Relaxed structures from a DFT study of CH3 adsorbed on α-quartz SiO2(0001) with 9.7 geminal silanols per nm²

They can include metastable forms and reference structures, such as a clean host or a free molecule. Learned potentials proposed many of the starting structures, and made any amorphous part.

A slab (CH31O84Si35, net moment 1 μB), relaxed in r2SCAN+rVV10 with the first 56 atoms held:
151
Lattice="12.8783 0 0 -6.4392 11.153 0 0 0 26" pbc="T T F"
O 4.898 0.035 5
H 0.004 0.703 5.009
O 0.299 1.628 5
H 8.283 2.296 5.009
O 8.578 3.221 5
H 3.683 3.89 5.009
O 3.978 4.815 5
H -0.916 5.483 5.009
O -0.621 6.408 5
H 7.363 7.076 5.009
O 7.658 8.001 5
H 2.764 8.669 5.009
O 3.058 9.595 5
H -1.836 10.263 5.009
H 6.634 0.006 5.192
H 2.035 1.599 5.192
H 10.314 3.192 5.192
H 5.714 4.786 5.192
H 1.115 6.379 5.192
H -3.485 7.972 5.192
H 4.794 9.565 5.192
O 7.541 0.274 5.441
O 2.942 1.867 5.441
O -1.658 3.46 5.441
O 6.621 5.053 5.441
O 2.022 6.647 5.441
O -2.578 8.24 5.441
O 5.701 9.833 5.441
Si 4.106 0.968 6.098
Si -0.493 2.562 6.098
Si 7.786 4.155 6.098
Si 3.187 5.748 6.098
Si -1.413 7.341 6.098
Si 6.866 8.935 6.098
Si 2.267 10.528 6.098
O 9.677 0.513 6.697
O 5.077 2.107 6.697
O 0.478 3.7 6.697
O 8.757 5.293 6.697
O 4.157 6.887 6.697
O -0.442 8.48 6.697
O -5.042 10.073 6.697
O -0.869 1.538 7.291
O 7.41 3.131 7.291
O 2.81 4.724 7.291
O -1.789 6.317 7.291
O 6.49 7.911 7.291
O 1.891 9.504 7.291
O -2.709 11.097 7.291
Si 10.744 0.739 7.89
Si 6.144 2.333 7.89
Si 1.545 3.926 7.89
Si -3.054 5.519 7.89
Si 5.224 7.113 7.89
Si 0.625 8.706 7.89
Si -3.974 10.299 7.89
O 6.609 0.913 8.49
O 2.022 2.509 8.492
O 10.307 4.09 8.455
O 5.684 5.694 8.5
O 1.118 7.304 8.527
O -3.498 8.876 8.48
O 4.773 10.468 8.479
O 10.058 1.567 9.096
O 5.47 3.167 9.103
O 0.868 4.769 9.096
O 9.161 6.344 9.108
O 4.534 7.941 9.097
O -0.058 9.546 9.096
O -4.647 11.132 9.102
Si 1.747 1.475 9.698
Si 10.013 3.071 9.668
Si 5.425 4.659 9.713
Si 0.84 6.255 9.725
Si -3.765 7.844 9.692
Si 4.486 9.438 9.686
Si -0.09 11.037 9.706
O 8.561 3.305 10.329
O 7.644 8.035 10.342
O 4.9 0.089 10.406
O 0.287 1.677 10.366
O 3.98 4.841 10.42
O -0.613 6.482 10.401
O 3.04 9.649 10.374
O 7.496 0.14 10.821
O 2.88 1.714 10.836
O -1.734 3.314 10.799
O 6.563 4.909 10.838
O -2.637 8.101 10.826
O 5.631 9.671 10.807
O 1.964 6.432 10.888
Si -0.441 2.627 11.45
Si 6.923 8.966 11.442
Si 4.184 1.036 11.498
Si 7.879 4.227 11.467
Si -1.331 7.43 11.497
Si 2.35 10.6 11.486
Si 3.26 5.741 11.552
O -4.876 10.073 11.935
O 9.884 0.522 11.995
O 5.243 2.122 12.04
O 0.63 3.729 11.952
O 8.94 5.325 11.986
O -0.28 8.539 12.019
O 4.313 6.816 12.124
O 3.68 0.219 12.821
O -0.868 1.834 12.792
O 7.466 3.356 12.764
O -1.796 6.613 12.814
O 6.496 8.161 12.772
O 1.897 9.795 12.81
O 2.805 4.837 12.85
Si -3.991 10.427 13.222
Si 10.778 0.907 13.287
Si 6.195 2.512 13.299
Si 1.419 4.121 13.291
Si -3.053 5.711 13.289
Si 5.267 7.278 13.349
Si 0.644 8.901 13.306
H 4.377 3.622 13.889
O -2.309 4.473 14.032
O 1.384 7.658 14.031
O 5.194 10.845 13.983
H 0.376 0.025 14.11
O 1.365 0.277 14.132
H 1.481 1.309 14.051
O 6.899 1.307 14.11
O 6.055 6.102 14.139
O 1.833 2.761 14.158
H 10.161 3.607 14.223
H 0.942 6.806 14.22
H -3.741 8.332 14.214
O -3.421 9.267 14.156
H 4.809 9.965 14.205
H 6.5 0.425 14.268
H 8.902 1.573 14.33
O 9.86 1.759 14.33
O 5.265 3.484 14.255
H -0.428 4.895 14.278
O 0.533 5.091 14.25
H 5.71 5.2 14.297
H 7.943 6.416 14.306
O 8.897 6.633 14.273
H 3.422 8.085 14.337
O 4.381 8.259 14.319
O -0.255 9.831 14.318
H -1.196 9.607 14.397
C 2.205 2.928 15.561
H 2.715 3.881 15.705
H 2.883 2.113 15.813
H 1.305 2.892 16.175

A slab (CH31O84Si35, net moment 1 μB), relaxed in r2SCAN+rVV10 with the first 56 atoms held:
151
Lattice="12.8783 0 0 -6.4392 11.153 0 0 0 26" pbc="T T F"
O 4.898 0.035 5
H 0.004 0.703 5.009
O 0.299 1.628 5
H 8.283 2.296 5.009
O 8.578 3.221 5
H 3.683 3.89 5.009
O 3.978 4.815 5
H -0.916 5.483 5.009
O -0.621 6.408 5
H 7.363 7.076 5.009
O 7.658 8.001 5
H 2.764 8.669 5.009
O 3.058 9.595 5
H -1.836 10.263 5.009
H 6.634 0.006 5.192
H 2.035 1.599 5.192
H 10.314 3.192 5.192
H 5.714 4.786 5.192
H 1.115 6.379 5.192
H -3.485 7.972 5.192
H 4.794 9.565 5.192
O 7.541 0.274 5.441
O 2.942 1.867 5.441
O -1.658 3.46 5.441
O 6.621 5.053 5.441
O 2.022 6.647 5.441
O -2.578 8.24 5.441
O 5.701 9.833 5.441
Si 4.106 0.968 6.098
Si -0.493 2.562 6.098
Si 7.786 4.155 6.098
Si 3.187 5.748 6.098
Si -1.413 7.341 6.098
Si 6.866 8.935 6.098
Si 2.267 10.528 6.098
O 9.677 0.513 6.697
O 5.077 2.107 6.697
O 0.478 3.7 6.697
O 8.757 5.293 6.697
O 4.157 6.887 6.697
O -0.442 8.48 6.697
O -5.042 10.073 6.697
O -0.869 1.538 7.291
O 7.41 3.131 7.291
O 2.81 4.724 7.291
O -1.789 6.317 7.291
O 6.49 7.911 7.291
O 1.891 9.504 7.291
O -2.709 11.097 7.291
Si 10.744 0.739 7.89
Si 6.144 2.333 7.89
Si 1.545 3.926 7.89
Si -3.054 5.519 7.89
Si 5.224 7.113 7.89
Si 0.625 8.706 7.89
Si -3.974 10.299 7.89
O 6.59 0.912 8.505
O 2.031 2.51 8.485
O 10.296 4.096 8.479
O 5.709 5.698 8.487
O 1.101 7.287 8.485
O -3.49 8.883 8.489
O 4.774 10.466 8.476
O 10.068 1.569 9.1
O 5.465 3.171 9.095
O 0.866 4.762 9.096
O 9.155 6.351 9.101
O 4.53 7.939 9.092
O -0.049 9.543 9.104
O -4.652 11.136 9.097
Si 1.758 1.481 9.699
Si 10.022 3.067 9.693
Si 5.426 4.665 9.696
Si 0.829 6.258 9.7
Si -3.762 7.846 9.696
Si 4.479 9.435 9.681
Si -0.097 11.033 9.723
O 7.647 8.05 10.343
O 4.903 0.063 10.447
O 0.308 1.709 10.373
O 8.565 3.271 10.36
O 3.972 4.881 10.363
O -0.626 6.477 10.371
O 3.03 9.647 10.354
O 7.499 0.137 10.828
O 2.9 1.706 10.825
O -1.72 3.308 10.819
O 6.56 4.892 10.829
O 1.968 6.496 10.825
O -2.641 8.084 10.84
O 5.616 9.663 10.811
Si 6.916 8.97 11.442
Si 4.167 1.013 11.533
Si -0.405 2.653 11.476
Si 7.86 4.2 11.48
Si 3.266 5.808 11.484
Si -1.333 7.396 11.497
Si 2.352 10.588 11.483
O -4.908 10.101 11.946
O 9.9 0.495 11.992
O 0.636 3.773 11.984
O 8.927 5.297 11.988
O 4.336 6.897 12.008
O -0.272 8.49 12.026
O 5.225 2.088 12.088
O 3.638 0.187 12.845
O -0.834 1.804 12.789
O 7.426 3.359 12.789
O 2.826 4.955 12.787
O -1.784 6.543 12.795
O 6.516 8.154 12.779
O 1.907 9.76 12.795
Si -3.952 10.293 13.217
Si 10.818 0.876 13.268
Si 6.191 2.47 13.336
Si 1.539 4.117 13.289
Si -3.032 5.635 13.278
Si 5.262 7.256 13.288
Si 0.669 8.85 13.3
O 5.217 10.766 13.93
O 2.221 2.831 14.029
O -2.291 4.389 13.997
O 6.004 6.027 14.029
O 1.43 7.612 14.01
O -3.21 9.079 13.951
O 6.951 1.232 14.051
H -3.599 8.183 14.13
H 4.799 9.89 14.13
H -6.16 10.849 14.104
H 6.543 0.363 14.242
H 10.177 3.535 14.225
H 5.614 5.146 14.213
H 1.013 6.75 14.216
H 8.934 1.491 14.322
O 9.893 1.677 14.343
H -0.321 4.827 14.308
O 0.633 5.029 14.3
H 7.97 6.349 14.29
O 8.927 6.545 14.294
H 3.419 8.032 14.311
O 4.377 8.216 14.283
H -1.184 9.544 14.341
O -0.236 9.757 14.324
H 4.358 3.214 14.389
O 5.311 3.408 14.352
O -5.136 10.895 14.352
H 1.688 2.394 14.714
C -4.976 10.716 15.813
H -5.174 9.672 16.051
H -3.955 11 16.056
H 0.747 0.236 16.28

A slab (CH31O84Si35, net moment 1 μB), relaxed in r2SCAN+rVV10 with the first 56 atoms held:
151
Lattice="12.8783 0 0 -6.4392 11.153 0 0 0 26" pbc="T T F"
O 4.898 0.035 5
H 0.004 0.703 5.009
O 0.299 1.628 5
H 8.283 2.296 5.009
O 8.578 3.221 5
H 3.683 3.89 5.009
O 3.978 4.815 5
H -0.916 5.483 5.009
O -0.621 6.408 5
H 7.363 7.076 5.009
O 7.658 8.001 5
H 2.764 8.669 5.009
O 3.058 9.595 5
H -1.836 10.263 5.009
H 6.634 0.006 5.192
H 2.035 1.599 5.192
H 10.314 3.192 5.192
H 5.714 4.786 5.192
H 1.115 6.379 5.192
H -3.485 7.972 5.192
H 4.794 9.565 5.192
O 7.541 0.274 5.441
O 2.942 1.867 5.441
O -1.658 3.46 5.441
O 6.621 5.053 5.441
O 2.022 6.647 5.441
O -2.578 8.24 5.441
O 5.701 9.833 5.441
Si 4.106 0.968 6.098
Si -0.493 2.562 6.098
Si 7.786 4.155 6.098
Si 3.187 5.748 6.098
Si -1.413 7.341 6.098
Si 6.866 8.935 6.098
Si 2.267 10.528 6.098
O 9.677 0.513 6.697
O 5.077 2.107 6.697
O 0.478 3.7 6.697
O 8.757 5.293 6.697
O 4.157 6.887 6.697
O -0.442 8.48 6.697
O -5.042 10.073 6.697
O -0.869 1.538 7.291
O 7.41 3.131 7.291
O 2.81 4.724 7.291
O -1.789 6.317 7.291
O 6.49 7.911 7.291
O 1.891 9.504 7.291
O -2.709 11.097 7.291
Si 10.744 0.739 7.89
Si 6.144 2.333 7.89
Si 1.545 3.926 7.89
Si -3.054 5.519 7.89
Si 5.224 7.113 7.89
Si 0.625 8.706 7.89
Si -3.974 10.299 7.89
O 6.594 0.913 8.499
O 2.031 2.512 8.489
O 10.316 4.092 8.451
O 5.698 5.697 8.494
O 1.103 7.296 8.506
O -3.495 8.88 8.489
O 4.774 10.467 8.477
O 10.055 1.565 9.09
O 5.464 3.169 9.095
O 0.863 4.767 9.09
O 9.157 6.346 9.103
O 4.53 7.939 9.09
O -0.06 9.551 9.096
O -4.641 11.143 9.101
Si 1.768 1.487 9.71
Si 10.012 3.07 9.662
Si 5.411 4.661 9.702
Si 0.828 6.254 9.713
Si -3.766 7.842 9.696
Si 4.476 9.434 9.679
Si -0.098 11.04 9.721
O 8.544 3.308 10.282
O 7.639 8.039 10.335
O 3.025 9.636 10.349
O 0.316 1.716 10.383
O 3.954 4.863 10.366
O -0.632 6.473 10.373
O 4.92 0.102 10.465
O 7.506 0.136 10.817
O 2.914 1.724 10.828
O -1.751 3.295 10.803
O 6.537 4.889 10.842
O 1.961 6.472 10.85
O -2.646 8.081 10.842
O 5.613 9.659 10.808
Si 7.861 4.199 11.445
Si 6.908 8.956 11.437
Si -0.429 2.661 11.467
Si 3.247 5.758 11.515
Si -1.341 7.388 11.501
Si 2.346 10.576 11.477
Si 4.18 1.045 11.56
O -4.911 10.076 11.942
O 9.896 0.48 11.98
O 0.559 3.826 11.965
O 8.918 5.306 11.956
O 4.323 6.838 12.049
O -0.279 8.478 12.034
O 5.217 2.115 12.162
O 7.496 3.3 12.727
O 3.636 0.179 12.832
O -0.866 1.813 12.775
O 2.799 4.886 12.799
O -1.804 6.54 12.797
O 6.498 8.142 12.766
O 1.903 9.746 12.786
Si -3.97 10.315 13.216
Si 10.803 0.874 13.256
Si 1.48 4.076 13.282
Si -3.065 5.641 13.264
Si 5.261 7.238 13.305
Si 0.672 8.832 13.302
Si 6.266 2.459 13.363
O 1.866 2.657 13.942
O 5.211 10.768 13.914
O 7.033 1.175 13.995
O -2.354 4.387 13.994
O 1.444 7.6 14.003
O -3.253 9.108 13.985
O 6.029 6.047 14.072
H -3.64 8.211 14.144
H 4.803 9.887 14.113
H -6.185 10.871 14.063
H 6.589 0.339 14.243
H 10.105 3.534 14.202
H 1.042 6.721 14.192
H 8.914 1.453 14.309
O 9.874 1.645 14.342
O 0.641 5.074 14.282
H 5.698 5.137 14.268
H 7.933 6.359 14.274
O 8.89 6.56 14.262
H 3.418 8.034 14.306
O 4.374 8.224 14.276
O -0.223 9.731 14.338
O -5.164 10.949 14.286
H -0.304 4.864 14.365
H -1.175 9.549 14.354
H 2.663 2.631 14.538
O 5.578 3.458 14.454
H 4.791 3.088 14.946
C 1.49 0.111 15.702
H 2.474 0.578 15.787
H 0.719 0.823 15.98
H -5.014 10.341 16.273

A slab (CH31O84Si35, net moment 1 μB), relaxed in r2SCAN+rVV10 with the first 56 atoms held:
151
Lattice="12.8783 0 0 -6.4392 11.153 0 0 0 26" pbc="T T F"
O 4.898 0.035 5
H 0.004 0.703 5.009
O 0.299 1.628 5
H 8.283 2.296 5.009
O 8.578 3.221 5
H 3.683 3.89 5.009
O 3.978 4.815 5
H -0.916 5.483 5.009
O -0.621 6.408 5
H 7.363 7.076 5.009
O 7.658 8.001 5
H 2.764 8.669 5.009
O 3.058 9.595 5
H -1.836 10.263 5.009
H 6.634 0.006 5.192
H 2.035 1.599 5.192
H 10.314 3.192 5.192
H 5.714 4.786 5.192
H 1.115 6.379 5.192
H -3.485 7.972 5.192
H 4.794 9.565 5.192
O 7.541 0.274 5.441
O 2.942 1.867 5.441
O -1.658 3.46 5.441
O 6.621 5.053 5.441
O 2.022 6.647 5.441
O -2.578 8.24 5.441
O 5.701 9.833 5.441
Si 4.106 0.968 6.098
Si -0.493 2.562 6.098
Si 7.786 4.155 6.098
Si 3.187 5.748 6.098
Si -1.413 7.341 6.098
Si 6.866 8.935 6.098
Si 2.267 10.528 6.098
O 9.677 0.513 6.697
O 5.077 2.107 6.697
O 0.478 3.7 6.697
O 8.757 5.293 6.697
O 4.157 6.887 6.697
O -0.442 8.48 6.697
O -5.042 10.073 6.697
O -0.869 1.538 7.291
O 7.41 3.131 7.291
O 2.81 4.724 7.291
O -1.789 6.317 7.291
O 6.49 7.911 7.291
O 1.891 9.504 7.291
O -2.709 11.097 7.291
Si 10.744 0.739 7.89
Si 6.144 2.333 7.89
Si 1.545 3.926 7.89
Si -3.054 5.519 7.89
Si 5.224 7.113 7.89
Si 0.625 8.706 7.89
Si -3.974 10.299 7.89
O 6.617 0.913 8.485
O 2.017 2.506 8.485
O 10.296 4.099 8.486
O 5.696 5.693 8.485
O 1.097 7.286 8.485
O -3.501 8.879 8.484
O 4.777 10.472 8.485
O 10.065 1.574 9.095
O 5.466 3.168 9.096
O 0.867 4.761 9.095
O 9.146 6.354 9.095
O 4.547 7.948 9.096
O -0.053 9.541 9.096
O -4.652 11.133 9.096
Si 1.748 1.475 9.699
Si 10.027 3.068 9.7
Si 5.427 4.662 9.699
Si 0.828 6.255 9.699
Si -3.771 7.848 9.699
Si 4.509 9.442 9.7
Si -0.091 11.035 9.699
O 4.897 0.09 10.377
O 0.297 1.682 10.377
O 8.576 3.277 10.379
O 3.975 4.868 10.376
O -0.624 6.463 10.376
O 7.656 8.058 10.375
O 3.057 9.649 10.378
O 7.492 0.12 10.817
O 2.892 1.713 10.817
O -1.707 3.305 10.818
O 6.571 4.9 10.817
O 1.972 6.492 10.817
O -2.628 8.086 10.817
O 5.652 9.681 10.817
Si 4.19 1.033 11.484
Si -0.41 2.625 11.486
Si 7.869 4.221 11.486
Si 3.269 5.812 11.484
Si -1.33 7.406 11.484
Si 6.949 8.998 11.485
Si 2.35 10.593 11.485
O 9.86 0.534 11.99
O 5.259 2.128 11.988
O 0.66 3.72 11.989
O 8.937 5.317 11.99
O 4.34 6.905 11.988
O -0.261 8.502 11.987
O -4.86 10.091 11.993
O 3.739 0.206 12.798
O -0.859 1.798 12.8
O 7.417 3.394 12.8
O 2.819 4.986 12.799
O -1.779 6.579 12.798
O 6.496 8.168 12.795
O 1.898 9.767 12.799
Si 10.769 0.892 13.285
Si 6.168 2.486 13.283
Si 1.569 4.08 13.283
Si -3.028 5.671 13.283
Si 5.247 7.266 13.284
Si 0.648 8.86 13.282
Si -3.949 10.453 13.285
O 6.909 1.237 13.995
O 2.308 2.832 13.998
O -2.283 4.419 13.988
O 5.981 6.017 14.003
O 1.389 7.61 13.992
O -3.204 9.207 13.999
O 5.068 10.795 14
H 6.499 0.369 14.183
H 1.899 1.962 14.181
H 10.185 3.553 14.182
H 5.574 5.147 14.185
H 0.981 6.741 14.181
H -3.629 8.353 14.214
H 4.659 9.924 14.176
O 1.566 0.205 14.288
H 8.891 1.595 14.285
O 9.845 1.791 14.291
H 4.288 3.186 14.282
O 5.242 3.383 14.29
H -0.311 4.783 14.28
O 0.643 4.979 14.288
H 7.972 6.386 14.283
O 8.93 6.56 14.301
H 3.355 7.969 14.26
O 4.31 8.163 14.283
H -1.231 9.56 14.282
O -0.277 9.756 14.29
H -5.824 11.148 14.292
H 6.042 8.642 16.223
C 7.115 8.64 16.338
H -5.22 9.572 16.379
H 7.636 7.71 16.506
